Relaxed structures from a DFT study of Sb on Ge's site at the 90° Shockley partial in Ge (Fd-3m)

They can include metastable forms and reference structures, such as a clean host or a free molecule. Learned potentials proposed many of the starting structures, and made any amorphous part.

The defect in the dipole's cell (Ge575Sb, charge +1), relaxed in r2SCAN:
576
Lattice="19.6782 -19.7375 0.0104 21.9969 19.7375 -0.0297 0 0 16.0607" pbc="T T T"
Ge 20.507 -16.856 0.013
Ge 22.788 -16.019 0.013
Ge 15.739 -13.564 0.011
Ge 22.697 -13.561 0.01
Ge 18.057 -12.737 0.013
Ge 24.976 -12.697 0.008
Ge 11.01 -10.296 0.015
Ge 18.023 -10.271 0.01
Ge 24.947 -10.255 0.006
Ge 20.345 -9.453 0.009
Ge 20.371 -6.991 0.011
Ge 27.268 -7.002 0
Ge 15.733 -6.161 0.003
Ge 22.696 -6.17 0.008
Ge 29.581 -6.221 0.028
Ge 8.614 -6.144 0.009
Ge 15.833 -3.692 0.005
Ge 22.792 -3.709 0.009
Ge 3.832 -2.877 0.019
Ge 18.205 -2.881 0.005
Ge 25.125 -2.89 0.01
Ge 18.517 -0.429 0.013
Ge 1.132 0.415 0.028
Ge 20.85 0.419 -0.006
Ge 27.816 0.423 -0.007
Ge 35.533 2.819 0.002
Ge 7.674 2.917 -0.004
Ge 21.147 2.871 0.004
Ge 14.357 3.018 0.018
Ge 30.629 3.585 0.04
Ge 23.492 3.707 0.003
Ge 37.834 3.708 -0.007
Ge 16.66 3.763 0.005
Ge 30.652 6.091 0.011
Ge 16.722 6.199 0.007
Ge 23.608 6.168 0
Ge 33.002 6.935 -0.013
Ge 19.027 7.006 -0.001
Ge 25.949 6.979 0.002
Ge 25.983 9.448 -0.003
Ge 12.163 9.453 -0.012
Ge 19.05 9.453 0
Ge 14.463 10.248 0.023
Ge 21.352 10.282 -0.008
Ge 28.317 10.261 0.008
Ge 21.319 12.738 -0.012
Ge 28.292 12.739 -0.006
Ge 16.727 13.503 -0.018
Ge 23.622 13.565 -0.013
Ge 23.527 16.025 -0.015
Ge 18.904 16.833 -0.018
Ge 29.63 -3.78 0.06
Ge 31.932 -2.996 0.145
Ge 3.498 -0.414 0.08
Ge 7.951 0.449 0.072
Ge 14.441 12.68 0.056
Ge 13.924 0.64 0.277
Ge 32.487 -0.654 0.67
Ge 11.604 0.648 1.306
Ge 34.799 -0.635 1.717
Ge 11.043 3 1.843
Ge 12.2 -6.084 1.943
Ge 12.234 -3.579 1.876
Ge 8.717 7.064 1.939
Ge 17.052 -16.854 2.019
Ge 19.345 -16.014 2.022
Ge 19.238 -13.557 2.017
Ge 26.126 -13.529 2
Ge 14.509 -12.795 2.017
Ge 21.54 -12.733 2.015
Ge 14.504 -10.298 2.01
Ge 21.504 -10.276 2.013
Ge 28.379 -10.252 1.985
Ge 16.843 -9.465 2.02
Ge 30.694 -9.506 2.006
Ge 9.841 -9.436 2.025
Ge 23.807 -9.443 2.015
Ge 30.692 -7.09 2.019
Ge 16.874 -6.985 2.024
Ge 23.832 -6.991 2.015
Ge 9.846 -6.926 2.012
Ge 19.219 -6.173 2.02
Ge 26.143 -6.177 2.008
Ge 5.037 -3.688 2.033
Ge 19.322 -3.706 2.025
Ge 26.231 -3.724 2.016
Ge 35.229 -3.023 2.005
Ge 21.67 -2.878 2.017
Ge 7.358 -2.827 2.043
Ge 14.678 -2.818 1.99
Ge 28.813 -0.462 2.012
Ge 21.944 -0.422 2.003
Ge 17.489 0.422 2.042
Ge 24.308 0.419 1.971
Ge 39.38 0.421 1.985
Ge 4.266 2.885 2.014
Ge 17.717 2.879 2.017
Ge 24.646 2.87 2.001
Ge 34.181 3.533 1.997
Ge 20.037 3.706 2.014
Ge 27.036 3.668 2.012
Ge 6.511 3.767 1.98
Ge 13.272 3.896 1.999
Ge 27.125 6.146 2.004
Ge 34.163 6.054 1.991
Ge 20.145 6.163 2.008
Ge 13.3 6.301 2.012
Ge 29.493 6.923 2.037
Ge 15.61 7.031 2.015
Ge 22.464 6.996 2.006
Ge 29.51 9.429 2.013
Ge 15.615 9.458 2.025
Ge 22.501 9.458 2.003
Ge 17.907 10.278 2.008
Ge 24.822 10.282 2.001
Ge 17.871 12.721 2.005
Ge 24.798 12.749 1.998
Ge 20.157 13.553 1.998
Ge 27.118 13.581 2.001
Ge 20.058 16.003 1.989
Ge 22.335 16.847 1.99
Ge 22.026 19.309 2.001
Ge 32.976 -6.288 2.1
Ge 28.542 -2.922 2.053
Ge 15.176 -0.387 2.087
Ge 4.672 0.434 2.087
Ge 31.72 2.764 2.114
Ge 32.966 -3.865 2.157
Ge 7.086 -0.356 2.197
Ge 31.111 0.355 2.407
Ge 11.74 -0.358 3.609
Ge 35.77 0.352 3.818
Ge 11.132 -2.766 3.911
Ge 38.184 -0.44 3.929
Ge 9.888 3.852 3.863
Ge 9.874 6.275 3.923
Ge 20.517 -16.851 4.029
Ge 22.795 -16.01 4.031
Ge 15.731 -13.584 4.019
Ge 22.693 -13.56 4.024
Ge 18.052 -12.751 4.022
Ge 24.98 -12.73 4.018
Ge 11.009 -10.303 4.027
Ge 18.023 -10.285 4.022
Ge 24.94 -10.287 4.017
Ge 20.345 -9.462 4.021
Ge 27.233 -9.47 4
Ge 13.337 -9.429 4.009
Ge 20.376 -7.001 4.021
Ge 27.235 -7.043 4.014
Ge 13.352 -6.925 3.986
Ge 29.545 -6.313 4.015
Ge 22.696 -6.17 4.02
Ge 8.685 -6.056 4.03
Ge 15.714 -6.132 4.029
Ge 29.576 -3.908 4.033
Ge 36.342 -3.775 4.039
Ge 15.787 -3.651 4.037
Ge 22.797 -3.713 4.018
Ge 8.672 -3.534 4.023
Ge 3.804 -2.887 4.03
Ge 18.181 -2.865 4.034
Ge 25.118 -2.887 4.016
Ge 3.48 -0.423 4.037
Ge 25.345 -0.431 3.997
Ge 1.155 0.425 4.01
Ge 20.86 0.418 4.045
Ge 27.657 0.386 3.971
Ge 28.165 2.817 4.041
Ge 35.494 2.822 3.976
Ge 14.293 2.906 3.983
Ge 21.159 2.872 4.019
Ge 7.622 3.015 4.015
Ge 16.605 3.709 4.02
Ge 23.505 3.705 4.011
Ge 37.816 3.685 3.986
Ge 16.7 6.161 4.02
Ge 23.619 6.172 4.009
Ge 33.002 6.925 4.009
Ge 19.008 6.982 4.013
Ge 25.962 6.99 4.007
Ge 12.162 7.066 4.017
Ge 19.039 9.433 4.01
Ge 12.157 9.484 4.025
Ge 26.002 9.468 4.005
Ge 14.47 10.239 4.04
Ge 21.341 10.27 4.011
Ge 28.342 10.297 4.011
Ge 21.31 12.727 4.006
Ge 28.34 12.793 4.003
Ge 16.724 13.52 4.022
Ge 23.611 13.554 4.003
Ge 23.507 16.011 3.997
Ge 18.908 16.846 3.994
Ge 18.491 -0.412 4.093
Ge 14.034 0.444 4.066
Ge 30.61 3.577 4.146
Ge 30.647 6.082 4.078
Ge 14.456 12.661 4.073
Ge 31.805 -3.01 4.174
Ge 8.051 0.627 4.3
Ge 31.247 -0.658 4.71
Ge 10.36 0.639 5.343
Ge 28.93 -0.648 5.759
Ge 34.908 -0.454 5.941
Ge 39.354 0.41 5.937
Ge 10.922 2.98 5.872
Ge 17.023 -16.865 6.029
Ge 19.325 -16.029 6.034
Ge 19.227 -13.569 6.034
Ge 26.125 -13.512 6.04
Ge 14.558 -12.741 6.026
Ge 21.531 -12.744 6.033
Ge 14.529 -10.263 6.013
Ge 21.494 -10.287 6.032
Ge 28.387 -10.262 6.002
Ge 23.797 -9.461 6.024
Ge 30.687 -9.466 6.038
Ge 9.84 -9.443 6.035
Ge 16.863 -9.448 6.026
Ge 16.892 -6.979 6.024
Ge 23.817 -7.013 6.028
Ge 30.684 -7.045 6.046
Ge 9.845 -6.937 6.034
Ge 19.233 -6.169 6.027
Ge 26.122 -6.208 6.02
Ge 12.194 -6.092 6.01
Ge 26.183 -3.771 6.024
Ge 5.019 -3.71 6.027
Ge 19.34 -3.708 6.027
Ge 12.221 -3.589 5.986
Ge 28.486 -3.024 6.01
Ge 21.687 -2.875 6.027
Ge 35.177 -2.923 6.023
Ge 7.32 -2.823 6.02
Ge 21.98 -0.423 6.04
Ge 24.313 0.425 6.022
Ge 4.272 2.899 6.028
Ge 17.701 2.872 6.032
Ge 24.633 2.878 6.024
Ge 13.232 3.739 6
Ge 20.032 3.699 6.023
Ge 27.004 3.693 6.022
Ge 34.321 3.666 6.02
Ge 6.522 3.792 6.043
Ge 34.235 6.143 6.011
Ge 13.269 6.183 6.008
Ge 20.142 6.16 6.021
Ge 27.111 6.162 6.021
Ge 8.734 7.044 5.958
Ge 15.576 6.984 6.029
Ge 22.465 6.987 6.017
Ge 29.466 6.967 6.049
Ge 15.599 9.423 6.042
Ge 22.5 9.449 6.016
Ge 29.5 9.455 6.027
Ge 17.899 10.245 6.019
Ge 24.82 10.271 6.014
Ge 17.875 12.687 6.013
Ge 24.791 12.737 6.009
Ge 20.153 13.555 6.011
Ge 27.11 13.561 6.01
Ge 20.064 16.012 6.005
Ge 22.344 16.852 6.005
Ge 22.042 19.318 5.979
Ge 32.983 -6.273 6.084
Ge 32.963 -3.852 6.131
Ge 14.633 -2.816 6.07
Ge 6.806 -0.385 6.129
Ge 4.504 0.432 6.067
Ge 17.314 0.428 6.101
Ge 31.998 2.802 6.13
Ge 14.89 -0.348 6.207
Ge 32.631 0.39 6.409
Ge 10.23 -0.391 7.622
Ge 27.948 0.351 7.845
Ge 10.853 -2.803 7.917
Ge 36.047 0.381 7.919
Ge 9.89 3.84 7.913
Ge 20.508 -16.856 8.044
Ge 22.788 -16.018 8.043
Ge 15.74 -13.564 8.04
Ge 22.697 -13.56 8.04
Ge 18.058 -12.737 8.043
Ge 24.976 -12.695 8.038
Ge 11.011 -10.294 8.045
Ge 18.024 -10.27 8.04
Ge 24.949 -10.253 8.035
Ge 13.348 -9.454 8.023
Ge 20.346 -9.451 8.039
Ge 27.251 -9.438 8.01
Ge 13.379 -6.966 8.001
Ge 20.375 -6.989 8.04
Ge 27.271 -6.998 8.026
Ge 15.733 -6.161 8.034
Ge 22.7 -6.165 8.036
Ge 29.578 -6.2 8.048
Ge 8.615 -6.144 8.039
Ge 36.333 -3.8 8.002
Ge 8.53 -3.668 8.028
Ge 15.833 -3.691 8.035
Ge 22.803 -3.704 8.038
Ge 3.833 -2.877 8.05
Ge 18.205 -2.88 8.035
Ge 25.135 -2.877 8.026
Ge 18.518 -0.428 8.043
Ge 25.52 -0.433 7.962
Ge 38.35 -0.437 7.982
Ge 20.851 0.419 8.023
Ge 28.212 2.819 7.984
Ge 35.534 2.819 8.027
Ge 7.674 2.917 8.026
Ge 21.148 2.871 8.033
Ge 14.357 3.017 8.049
Ge 23.494 3.706 8.029
Ge 37.835 3.708 8.022
Ge 16.659 3.764 8.036
Ge 30.654 6.096 8.038
Ge 16.722 6.199 8.038
Ge 23.608 6.167 8.029
Ge 9.867 6.261 7.967
Ge 33.004 6.938 8.016
Ge 12.166 7.032 8.01
Ge 19.026 7.006 8.03
Ge 25.948 6.983 8.027
Ge 12.163 9.452 8.016
Ge 19.05 9.454 8.031
Ge 25.983 9.45 8.026
Ge 14.463 10.245 8.049
Ge 21.352 10.283 8.023
Ge 28.317 10.262 8.038
Ge 21.319 12.739 8.019
Ge 28.292 12.74 8.025
Ge 16.727 13.503 8.011
Ge 23.622 13.566 8.018
Ge 23.527 16.026 8.015
Ge 18.903 16.833 8.01
Ge 29.616 -3.755 8.052
Ge 3.498 -0.414 8.111
Ge 1.132 0.415 8.059
Ge 7.951 0.449 8.103
Ge 30.624 3.594 8.056
Ge 14.443 12.675 8.076
Ge 31.926 -2.995 8.17
Ge 13.923 0.64 8.309
Ge 32.501 -0.654 8.673
Ge 11.604 0.648 9.337
Ge 34.799 -0.636 9.744
Ge 12.234 -3.578 9.906
Ge 11.043 3 9.873
Ge 17.052 -16.854 10.049
Ge 19.238 -13.557 10.048
Ge 26.126 -13.528 10.03
Ge 14.511 -12.793 10.047
Ge 21.541 -12.732 10.046
Ge 14.505 -10.297 10.04
Ge 21.505 -10.275 10.043
Ge 28.379 -10.252 10.014
Ge 16.844 -9.464 10.05
Ge 30.694 -9.504 10.032
Ge 23.809 -9.441 10.044
Ge 30.691 -7.087 10.035
Ge 23.835 -6.989 10.043
Ge 9.846 -6.926 10.042
Ge 19.221 -6.172 10.049
Ge 26.146 -6.174 10.035
Ge 12.2 -6.083 9.974
Ge 26.236 -3.721 10.033
Ge 35.235 -3.023 10.031
Ge 21.674 -2.876 10.041
Ge 14.678 -2.818 10.02
Ge 28.821 -0.455 9.973
Ge 21.96 -0.421 10.023
Ge 24.331 0.412 9.964
Ge 39.376 0.42 10.011
Ge 4.266 2.886 10.044
Ge 17.717 2.88 10.048
Ge 24.653 2.866 10.024
Ge 34.188 3.538 10.023
Ge 20.038 3.706 10.042
Ge 27.043 3.666 10.005
Ge 6.511 3.767 10.011
Ge 13.272 3.896 10.03
Ge 27.128 6.144 10.022
Ge 34.166 6.058 10.019
Ge 20.145 6.163 10.038
Ge 13.3 6.301 10.042
Ge 15.61 7.031 10.046
Ge 22.464 6.997 10.035
Ge 8.717 7.064 9.969
Ge 29.51 9.43 10.043
Ge 22.501 9.458 10.033
Ge 17.907 10.278 10.038
Ge 24.822 10.282 10.031
Ge 17.871 12.722 10.033
Ge 24.797 12.749 10.029
Ge 20.157 13.554 10.028
Ge 27.118 13.581 10.032
Ge 20.058 16.004 10.017
Ge 22.335 16.847 10.02
Ge 22.023 19.309 10.029
Ge 19.345 -16.014 10.053
Ge 9.842 -9.436 10.054
Ge 16.876 -6.984 10.053
Ge 32.981 -6.304 10.122
Ge 5.037 -3.688 10.063
Ge 19.325 -3.704 10.054
Ge 28.549 -2.916 10.066
Ge 7.358 -2.827 10.073
Ge 15.176 -0.387 10.118
Ge 4.671 0.434 10.118
Ge 17.489 0.423 10.072
Ge 31.725 2.784 10.127
Ge 29.494 6.925 10.063
Ge 15.615 9.458 10.055
Ge 32.979 -3.884 10.16
Ge 7.086 -0.356 10.227
Ge 31.116 0.376 10.376
Ge 11.741 -0.358 11.64
Ge 35.771 0.353 11.846
Ge 11.132 -2.766 11.941
Ge 27.613 0.446 11.877
Ge 9.888 3.853 11.894
Ge 15.731 -13.583 12.049
Ge 24.981 -12.729 12.048
Ge 24.942 -10.285 12.047
Ge 27.235 -9.469 12.03
Ge 13.338 -9.429 12.039
Ge 27.237 -7.04 12.041
Ge 13.352 -6.924 12.016
Ge 29.554 -6.322 12.042
Ge 22.696 -6.171 12.049
Ge 29.589 -3.913 12.036
Ge 22.794 -3.713 12.046
Ge 25.119 -2.892 12.033
Ge 25.324 -0.435 12.016
Ge 38.185 -0.44 11.958
Ge 1.153 0.425 12.039
Ge 35.493 2.823 12.005
Ge 14.293 2.906 12.014
Ge 21.161 2.872 12.046
Ge 7.622 3.016 12.045
Ge 23.508 3.704 12.032
Ge 37.816 3.685 12.017
Ge 23.62 6.171 12.036
Ge 9.874 6.276 11.953
Ge 33.005 6.926 12.039
Ge 19.008 6.983 12.044
Ge 25.965 6.985 12.03
Ge 12.162 7.068 12.047
Ge 19.039 9.434 12.041
Ge 26.003 9.465 12.034
Ge 21.341 10.27 12.041
Ge 28.342 10.296 12.042
Ge 21.309 12.727 12.036
Ge 28.34 12.793 12.034
Ge 23.611 13.554 12.034
Ge 23.507 16.011 12.027
Ge 18.908 16.846 12.024
Ge 20.517 -16.851 12.06
Ge 22.795 -16.01 12.062
Ge 22.693 -13.559 12.054
Ge 18.052 -12.751 12.053
Ge 11.009 -10.301 12.057
Ge 18.023 -10.285 12.052
Ge 20.345 -9.463 12.051
Ge 20.376 -7.001 12.051
Ge 8.685 -6.056 12.06
Ge 15.715 -6.132 12.058
Ge 36.343 -3.776 12.068
Ge 15.788 -3.65 12.067
Ge 8.672 -3.534 12.054
Ge 3.803 -2.888 12.06
Ge 18.182 -2.865 12.062
Ge 3.479 -0.424 12.066
Ge 18.495 -0.411 12.119
Ge 14.034 0.445 12.096
Ge 20.866 0.418 12.065
Ge 28.162 2.858 12.054
Ge 16.605 3.71 12.05
Ge 30.649 6.088 12.106
Ge 16.699 6.163 12.052
Ge 12.157 9.486 12.053
Ge 14.47 10.238 12.071
Ge 14.457 12.659 12.102
Ge 16.725 13.519 12.051
Ge 31.836 -3.052 12.19
Ge 30.617 3.581 12.167
Ge 8.051 0.627 12.331
Ge 31.451 -0.659 12.628
Ge 10.36 0.639 13.374
Sb 28.987 -0.594 13.836
Ge 10.922 2.98 13.902
Ge 14.529 -10.264 14.044
Ge 28.387 -10.261 14.033
Ge 12.194 -6.092 14.04
Ge 12.221 -3.589 14.016
Ge 7.32 -2.823 14.05
Ge 34.933 -0.452 13.981
Ge 24.303 0.434 14.044
Ge 39.354 0.41 13.968
Ge 13.232 3.74 14.03
Ge 26.997 3.697 14.05
Ge 34.234 6.141 14.043
Ge 13.269 6.185 14.038
Ge 8.734 7.044 13.988
Ge 22.466 6.985 14.046
Ge 22.5 9.448 14.045
Ge 17.898 10.245 14.049
Ge 24.822 10.268 14.043
Ge 17.875 12.687 14.044
Ge 24.792 12.734 14.039
Ge 20.152 13.555 14.042
Ge 27.11 13.561 14.04
Ge 20.063 16.012 14.036
Ge 22.344 16.851 14.036
Ge 22.042 19.318 14.009
Ge 17.022 -16.864 14.06
Ge 19.325 -16.029 14.065
Ge 19.226 -13.569 14.064
Ge 26.125 -13.512 14.07
Ge 14.557 -12.743 14.057
Ge 21.531 -12.744 14.063
Ge 21.493 -10.288 14.062
Ge 23.797 -9.463 14.055
Ge 30.688 -9.468 14.069
Ge 9.84 -9.443 14.066
Ge 16.862 -9.449 14.056
Ge 16.891 -6.98 14.054
Ge 23.812 -7.016 14.058
Ge 30.688 -7.047 14.078
Ge 9.845 -6.938 14.064
Ge 32.988 -6.279 14.117
Ge 19.233 -6.17 14.057
Ge 26.12 -6.217 14.052
Ge 26.153 -3.778 14.055
Ge 5.019 -3.711 14.057
Ge 19.338 -3.709 14.057
Ge 28.49 -3.146 14.055
Ge 21.685 -2.876 14.056
Ge 35.186 -2.923 14.056
Ge 14.633 -2.816 14.1
Ge 21.973 -0.423 14.066
Ge 4.503 0.432 14.097
Ge 17.317 0.428 14.129
Ge 4.272 2.899 14.058
Ge 17.703 2.872 14.061
Ge 24.626 2.884 14.053
Ge 20.034 3.698 14.051
Ge 34.321 3.664 14.052
Ge 6.522 3.792 14.074
Ge 20.143 6.16 14.051
Ge 27.11 6.167 14.051
Ge 15.575 6.986 14.06
Ge 29.467 6.965 14.081
Ge 15.598 9.425 14.075
Ge 29.5 9.454 14.058
Ge 32.973 -3.858 14.171
Ge 6.806 -0.385 14.159
Ge 14.892 -0.348 14.236
Ge 31.992 2.804 14.158
Ge 32.661 0.401 14.461
Ge 10.23 -0.391 15.652
Ge 10.853 -2.803 15.947
Ge 9.89 3.84 15.944
Ge 27.249 -9.441 16.041
Ge 13.378 -6.967 16.032
Ge 36.333 -3.8 16.04
Ge 25.442 -0.44 16.012
Ge 38.358 -0.437 16.017
Ge 36.059 0.383 15.962
Ge 28.198 2.868 16.034
Ge 9.867 6.262 15.998
Ge 12.166 7.033 16.041
Ge 13.347 -9.456 16.054
Ge 8.53 -3.668 16.059
